Relaxed crystal structures

Ho6Ir5 (Immm), relaxed in r2SCAN:
{"group": "Immm", "cell": {"a": 4.8, "b": 6.648, "c": 14.438}, "sites": [["Ho", "4g", 0, 0.252, 0], ["Ho", "8l", 0, 0.2479, 0.334], ["Ir", "2b", 0, 0.5, 0.5], ["Ir", "4i", 0, 0, 0.1658], ["Ir", "4j", 0.5, 0, 0.3319]]}

HoIrSi (Pnma), relaxed in r2SCAN:
{"group": "Pnma", "cell": {"a": 6.812, "b": 4.209, "c": 7.368}, "sites": [["Ho", "4c", 0.0003, 0.25, 0.6876], ["Ir", "4c", 0.1562, 0.25, 0.0668], ["Si", "4c", 0.2987, 0.25, 0.39]]}

HoIr (Pm-3m), relaxed in r2SCAN:
{"group": "Pm-3m", "cell": {"a": 3.387}, "sites": [["Ho", "1a", 0, 0, 0], ["Ir", "1b", 0.5, 0.5, 0.5]]}

HoIrGe (Pnma), relaxed in r2SCAN:
{"group": "Pnma", "cell": {"a": 6.823, "b": 4.273, "c": 7.557}, "sites": [["Ho", "4c", 0.0047, 0.25, 0.6922], ["Ir", "4c", 0.1601, 0.25, 0.0647], ["Ge", "4c", 0.2918, 0.25, 0.3892]]}

HoIrSn (P-62m), relaxed in r2SCAN:
{"group": "P-62m", "cell": {"a": 7.46, "c": 3.873}, "sites": [["Ho", "3g", 0.5948, 0, 0.5], ["Sn", "3f", 0.2612, 0, 0], ["Ir", "2c", "1/3", "2/3", 0], ["Ir", "1b", 0, 0, 0.5]]}

HoIrPb (P-62m), relaxed in r2SCAN:
{"group": "P-62m", "cell": {"a": 7.674, "c": 3.815}, "sites": [["Ho", "3g", 0.5976, 0, 0.5], ["Pb", "3f", 0.2667, 0, 0], ["Ir", "2c", "1/3", "2/3", 0], ["Ir", "1b", 0, 0, 0.5]]}

Ho8Ir7Si (Pm-3m), relaxed in r2SCAN:
{"group": "Pm-3m", "cell": {"a": 6.804}, "sites": [["Ho", "8g", 0.2523, 0.2523, 0.2523], ["Si", "1a", 0, 0, 0], ["Ir", "1b", 0.5, 0.5, 0.5], ["Ir", "3c", 0, 0.5, 0.5], ["Ir", "3d", 0.5, 0, 0]]}

HoIrIn (P-62m), relaxed in r2SCAN:
{"group": "P-62m", "cell": {"a": 7.432, "c": 3.932}, "sites": [["Ho", "3g", 0.5942, 0, 0.5], ["In", "3f", 0.2568, 0, 0], ["Ir", "2c", "1/3", "2/3", 0], ["Ir", "1b", 0, 0, 0.5]]}

HoIrSb (P-62m), relaxed in r2SCAN:
{"group": "P-62m", "cell": {"a": 7.382, "c": 3.971}, "sites": [["Ho", "3g", 0.6015, 0, 0.5], ["Sb", "3f", 0.2671, 0, 0], ["Ir", "2c", "1/3", "2/3", 0], ["Ir", "1b", 0, 0, 0.5]]}

HoIrSb (Pnma), relaxed in r2SCAN:
{"group": "Pnma", "cell": {"a": 7.126, "b": 4.477, "c": 7.867}, "sites": [["Ho", "4c", 0.0112, 0.25, 0.6933], ["Ir", "4c", 0.2911, 0.25, 0.4123], ["Sb", "4c", 0.1788, 0.25, 0.0894]]}
